Relaxed structures: PbI2 on GeSe

In the stack, the two sheets are strained by up to about 3% to share a cell.

The stack (Ge24I24Pb12Se24), relaxed in r2SCAN+rVV10:
84
Lattice="11.9818 0 0 3.4033 17.7212 0 0 0 23.8259" pbc="T T F"
Ge 6.344 2.775 7.01
Ge 12.332 2.763 6.998
Ge 3.915 5.729 7.011
Ge 9.905 5.722 7.014
Ge 7.477 8.677 6.993
Ge 13.469 8.678 7.021
Ge 5.049 11.627 6.977
Ge 11.04 11.629 7.01
Ge 8.608 14.581 6.977
Ge 14.604 14.576 6.995
Ge 6.178 17.531 6.969
Ge 12.177 17.534 7.012
Se 0.227 0.192 7.144
Se 6.224 0.198 7.132
Se 9.782 3.146 7.141
Se 3.793 3.153 7.108
Se 1.362 6.102 7.118
Se 7.352 6.099 7.098
Se 4.921 9.05 7.069
Se 10.916 9.053 7.142
Se 2.494 12.003 7.103
Se 8.488 12.007 7.136
Se 6.058 14.961 7.129
Se 12.053 14.96 7.143
Se 3.218 0.187 9.408
Se 0.798 3.14 9.448
Se 5.482 11.992 9.432
Se 9.042 14.958 9.422
Se 9.209 0.189 9.473
Se 6.773 3.147 9.471
Se 4.345 6.098 9.471
Se 10.343 6.094 9.476
Ge 4.49 8.686 9.533
Se 1.925 9.049 9.482
Se 7.904 9.044 9.456
Se 11.475 12.005 9.467
Se 3.064 14.948 9.45
Ge 3.351 2.76 9.557
Ge 9.328 2.769 9.597
Ge 6.902 5.731 9.555
Ge 12.905 5.718 9.573
Ge 10.464 8.674 9.597
Ge 8.034 11.626 9.59
Ge 14.041 11.632 9.565
Ge 5.614 14.577 9.586
Ge 11.597 14.58 9.596
Ge 9.169 17.53 9.578
Ge 15.166 17.531 9.604
I 7.155 1.157 13.02
I 11.416 2.623 13.029
I 3.719 4.118 13.028
I 8.01 5.576 13.032
I 12.269 7.072 13.02
I 4.569 8.53 13.049
I 8.86 10.021 13.032
I 13.12 11.485 13.042
I 5.42 12.978 13.046
I 9.711 14.433 13.045
I 13.967 15.928 13.027
I 6.267 17.385 13.049
Pb 0.298 0.17 14.945
Pb 4.587 1.644 14.944
Pb 8.864 3.115 14.941
Pb 1.154 4.595 14.942
Pb 9.717 7.548 14.945
Pb 10.56 11.981 14.95
Pb 2.855 13.464 14.948
Pb 11.417 16.416 14.942
Pb 5.434 6.065 14.952
Pb 2 9.024 14.952
Pb 6.29 10.506 14.954
Pb 7.132 14.939 14.953
I 9.723 0.657 16.861
I 2.019 2.139 16.853
I 6.293 3.611 16.859
I 10.578 5.092 16.857
I 2.869 6.563 16.856
I 7.148 8.046 16.857
I 11.427 9.514 16.862
I 3.721 10.997 16.853
I 7.997 12.467 16.861
I 12.278 13.95 16.858
I 4.57 15.423 16.857
I 8.848 16.907 16.858
